Relaxed structures from a DFT study of cyclo[CH2CH2CH2CHCHCH] adsorbed on Ir(111)

They can include metastable forms and reference structures, such as a clean host or a free molecule. Learned potentials proposed many of the starting structures, and made any amorphous part.

A slab (C6H9Ir96), relaxed in rev-vdW-DF2 with the first 64 atoms held:
111
Lattice="10.9144 0 0 -5.4572 9.4522 0 0 0 30" pbc="T T F"
Ir 1.364 0.788 6
Ir 4.093 0.788 6
Ir 6.822 0.788 6
Ir 9.55 0.788 6
Ir 0 3.151 6
Ir 2.729 3.151 6
Ir 5.457 3.151 6
Ir 8.186 3.151 6
Ir -1.364 5.514 6
Ir 1.364 5.514 6
Ir 4.093 5.514 6
Ir 6.822 5.514 6
Ir -2.729 7.877 6
Ir 0 7.877 6
Ir 2.729 7.877 6
Ir 5.457 7.877 6
Ir 0 0 8.228
Ir 2.729 0 8.228
Ir 5.457 0 8.228
Ir 8.186 0 8.228
Ir -1.364 2.363 8.228
Ir 1.364 2.363 8.228
Ir 4.093 2.363 8.228
Ir 6.822 2.363 8.228
Ir -2.729 4.726 8.228
Ir 0 4.726 8.228
Ir 2.729 4.726 8.228
Ir 5.457 4.726 8.228
Ir -4.093 7.089 8.228
Ir -1.364 7.089 8.228
Ir 1.364 7.089 8.228
Ir 4.093 7.089 8.228
Ir 0 1.575 10.456
Ir 2.729 1.575 10.456
Ir 5.457 1.575 10.456
Ir 8.186 1.575 10.456
Ir -1.364 3.938 10.456
Ir 1.364 3.938 10.456
Ir 4.093 3.938 10.456
Ir 6.822 3.938 10.456
Ir -2.729 6.301 10.456
Ir 0 6.301 10.456
Ir 2.729 6.301 10.456
Ir 5.457 6.301 10.456
Ir -4.093 8.665 10.456
Ir -1.364 8.665 10.456
Ir 1.364 8.665 10.456
Ir 4.093 8.665 10.456
Ir 1.364 0.788 12.684
Ir 4.093 0.788 12.684
Ir 6.822 0.788 12.684
Ir 9.55 0.788 12.684
Ir 0 3.151 12.684
Ir 2.729 3.151 12.684
Ir 5.457 3.151 12.684
Ir 8.186 3.151 12.684
Ir -1.364 5.514 12.684
Ir 1.364 5.514 12.684
Ir 4.093 5.514 12.684
Ir 6.822 5.514 12.684
Ir -2.729 7.877 12.684
Ir 0 7.877 12.684
Ir 2.729 7.877 12.684
Ir 5.457 7.877 12.684
Ir 1.369 2.356 14.897
Ir 4.101 2.352 14.899
Ir 6.822 2.351 14.899
Ir 9.552 2.355 14.892
Ir -2.72 4.727 14.892
Ir 0.007 4.746 14.918
Ir 2.732 4.727 14.893
Ir 5.463 4.723 14.895
Ir -4.086 7.09 14.892
Ir -1.356 7.094 14.902
Ir 1.367 7.096 14.902
Ir 4.094 7.091 14.893
Ir -2.698 9.436 14.937
Ir 0.004 9.43 14.94
Ir 2.707 9.433 14.935
Ir -5.454 9.451 14.899
Ir 0.009 1.572 17.078
Ir 2.723 1.589 17.078
Ir 5.467 1.615 17.076
Ir 8.211 1.587 17.075
Ir -1.357 3.925 17.081
Ir 1.38 3.925 17.078
Ir 4.101 3.942 17.077
Ir 6.84 3.942 17.078
Ir 0.013 6.247 17.083
Ir -2.742 6.28 17.067
Ir 2.766 6.278 17.068
Ir 5.469 6.295 17.08
Ir -4.102 8.652 17.08
Ir 4.126 8.653 17.081
Ir -1.393 8.678 17.207
Ir 1.413 8.677 17.204
H 5.459 1.711 19.094
H 0.009 6.748 19.202
C 0.008 7.864 19.168
C -1.267 8.525 19.354
C 1.283 8.529 19.351
H -2.08 7.837 19.615
H 2.097 7.842 19.617
H 3.306 0.951 19.963
H 7.619 0.959 19.954
C 5.463 1.16 20.085
C 4.19 0.335 20.202
C 6.739 0.341 20.198
H 5.462 1.99 20.81
H 4.072 0.017 21.258
H 6.862 0.024 21.253

A slab (C6H9Ir96), relaxed in rev-vdW-DF2 with the first 64 atoms held:
111
Lattice="10.9144 0 0 -5.4572 9.4522 0 0 0 30" pbc="T T F"
Ir 1.364 0.788 6
Ir 4.093 0.788 6
Ir 6.822 0.788 6
Ir 9.55 0.788 6
Ir 0 3.151 6
Ir 2.729 3.151 6
Ir 5.457 3.151 6
Ir 8.186 3.151 6
Ir -1.364 5.514 6
Ir 1.364 5.514 6
Ir 4.093 5.514 6
Ir 6.822 5.514 6
Ir -2.729 7.877 6
Ir 0 7.877 6
Ir 2.729 7.877 6
Ir 5.457 7.877 6
Ir 0 0 8.228
Ir 2.729 0 8.228
Ir 5.457 0 8.228
Ir 8.186 0 8.228
Ir -1.364 2.363 8.228
Ir 1.364 2.363 8.228
Ir 4.093 2.363 8.228
Ir 6.822 2.363 8.228
Ir -2.729 4.726 8.228
Ir 0 4.726 8.228
Ir 2.729 4.726 8.228
Ir 5.457 4.726 8.228
Ir -4.093 7.089 8.228
Ir -1.364 7.089 8.228
Ir 1.364 7.089 8.228
Ir 4.093 7.089 8.228
Ir 0 1.575 10.456
Ir 2.729 1.575 10.456
Ir 5.457 1.575 10.456
Ir 8.186 1.575 10.456
Ir -1.364 3.938 10.456
Ir 1.364 3.938 10.456
Ir 4.093 3.938 10.456
Ir 6.822 3.938 10.456
Ir -2.729 6.301 10.456
Ir 0 6.301 10.456
Ir 2.729 6.301 10.456
Ir 5.457 6.301 10.456
Ir -4.093 8.665 10.456
Ir -1.364 8.665 10.456
Ir 1.364 8.665 10.456
Ir 4.093 8.665 10.456
Ir 1.364 0.788 12.684
Ir 4.093 0.788 12.684
Ir 6.822 0.788 12.684
Ir 9.55 0.788 12.684
Ir 0 3.151 12.684
Ir 2.729 3.151 12.684
Ir 5.457 3.151 12.684
Ir 8.186 3.151 12.684
Ir -1.364 5.514 12.684
Ir 1.364 5.514 12.684
Ir 4.093 5.514 12.684
Ir 6.822 5.514 12.684
Ir -2.729 7.877 12.684
Ir 0 7.877 12.684
Ir 2.729 7.877 12.684
Ir 5.457 7.877 12.684
Ir 0 0 14.898
Ir 5.472 0.011 14.909
Ir 8.187 0.016 14.905
Ir 1.369 2.357 14.905
Ir 4.111 2.357 14.915
Ir 6.822 2.362 14.934
Ir 9.536 2.353 14.905
Ir 0.002 4.715 14.894
Ir 2.749 4.714 14.911
Ir 5.471 4.713 14.915
Ir 8.184 4.708 14.909
Ir -4.087 7.081 14.892
Ir -1.357 7.084 14.899
Ir 1.374 7.092 14.894
Ir 4.1 7.088 14.905
Ir -2.719 9.45 14.892
Ir 0.01 1.564 17.085
Ir 2.725 1.556 17.076
Ir -1.317 3.942 17.06
Ir 1.382 3.929 17.083
Ir 4.1 3.934 17.087
Ir -2.711 6.313 17.076
Ir 0.02 6.289 17.078
Ir 2.745 6.29 17.083
Ir 5.471 6.313 17.077
Ir -1.366 8.642 17.076
Ir 1.384 8.62 17.06
Ir -4.081 8.657 17.079
Ir 4.107 8.661 17.085
Ir 5.452 1.526 17.166
Ir 8.188 1.574 17.208
Ir 6.86 3.966 17.168
C 6.026 1.369 19.229
C 7.365 2.046 19.174
C 7.276 3.543 19.231
H 4.357 3.772 19.203
H 6.147 0.292 19.436
H 8.266 3.98 19.442
H 8.154 1.591 19.804
H 4.02 1.474 20.047
H 6.171 5.221 20.05
C 5 1.953 20.202
C 4.888 3.467 20.154
C 6.252 4.132 20.204
H 4.232 3.842 20.956
H 5.332 1.666 21.223
H 6.667 3.989 21.224

A slab (C6H9Ir96), relaxed in rev-vdW-DF2 with the first 64 atoms held:
111
Lattice="10.9144 0 0 -5.4572 9.4522 0 0 0 30" pbc="T T F"
Ir 1.364 0.788 6
Ir 4.093 0.788 6
Ir 6.822 0.788 6
Ir 9.55 0.788 6
Ir 0 3.151 6
Ir 2.729 3.151 6
Ir 5.457 3.151 6
Ir 8.186 3.151 6
Ir -1.364 5.514 6
Ir 1.364 5.514 6
Ir 4.093 5.514 6
Ir 6.822 5.514 6
Ir -2.729 7.877 6
Ir 0 7.877 6
Ir 2.729 7.877 6
Ir 5.457 7.877 6
Ir 0 0 8.228
Ir 2.729 0 8.228
Ir 5.457 0 8.228
Ir 8.186 0 8.228
Ir -1.364 2.363 8.228
Ir 1.364 2.363 8.228
Ir 4.093 2.363 8.228
Ir 6.822 2.363 8.228
Ir -2.729 4.726 8.228
Ir 0 4.726 8.228
Ir 2.729 4.726 8.228
Ir 5.457 4.726 8.228
Ir -4.093 7.089 8.228
Ir -1.364 7.089 8.228
Ir 1.364 7.089 8.228
Ir 4.093 7.089 8.228
Ir 0 1.575 10.456
Ir 2.729 1.575 10.456
Ir 5.457 1.575 10.456
Ir 8.186 1.575 10.456
Ir -1.364 3.938 10.456
Ir 1.364 3.938 10.456
Ir 4.093 3.938 10.456
Ir 6.822 3.938 10.456
Ir -2.729 6.301 10.456
Ir 0 6.301 10.456
Ir 2.729 6.301 10.456
Ir 5.457 6.301 10.456
Ir -4.093 8.665 10.456
Ir -1.364 8.665 10.456
Ir 1.364 8.665 10.456
Ir 4.093 8.665 10.456
Ir 1.364 0.788 12.684
Ir 4.093 0.788 12.684
Ir 6.822 0.788 12.684
Ir 9.55 0.788 12.684
Ir 0 3.151 12.684
Ir 2.729 3.151 12.684
Ir 5.457 3.151 12.684
Ir 8.186 3.151 12.684
Ir -1.364 5.514 12.684
Ir 1.364 5.514 12.684
Ir 4.093 5.514 12.684
Ir 6.822 5.514 12.684
Ir -2.729 7.877 12.684
Ir 0 7.877 12.684
Ir 2.729 7.877 12.684
Ir 5.457 7.877 12.684
Ir 0 0.011 14.904
Ir 2.727 0.001 14.895
Ir 5.463 0.002 14.891
Ir 8.193 0.006 14.902
Ir 1.349 2.349 14.92
Ir 6.854 2.346 14.941
Ir 9.554 2.343 14.933
Ir 4.097 2.362 14.901
Ir -2.72 4.714 14.901
Ir 0.002 4.716 14.894
Ir 2.731 4.719 14.889
Ir 5.463 4.72 14.9
Ir -4.091 7.092 14.898
Ir -1.362 7.086 14.895
Ir 1.371 7.088 14.891
Ir 4.1 7.109 14.917
Ir 2.749 1.565 17.081
Ir 5.436 1.563 17.076
Ir 1.393 3.946 17.066
Ir 4.098 3.936 17.079
Ir -1.361 3.973 17.074
Ir 6.819 3.952 17.081
Ir -2.723 6.304 17.08
Ir 0.011 6.3 17.078
Ir 2.734 6.286 17.079
Ir 5.468 6.292 17.081
Ir 1.344 8.636 17.062
Ir 4.099 8.616 17.079
Ir -4.067 8.65 17.077
Ir -1.358 8.656 17.079
Ir 0.04 1.599 17.183
Ir 8.143 1.573 17.25
C 9.325 0.855 19.165
H -0.748 3.76 19.206
H 3.947 9.197 19.225
C -0.339 1.606 19.294
C 8.032 1.429 19.418
H 7.242 0.698 19.617
H 0.47 1 19.727
H 7.685 3.571 19.66
C -0.493 2.967 19.963
C 7.953 2.692 20.275
H 0.47 3.29 20.387
H 7.135 2.566 21.002
C -1.632 2.968 20.985
H -1.675 3.936 21.505
H 9.469 2.192 21.75
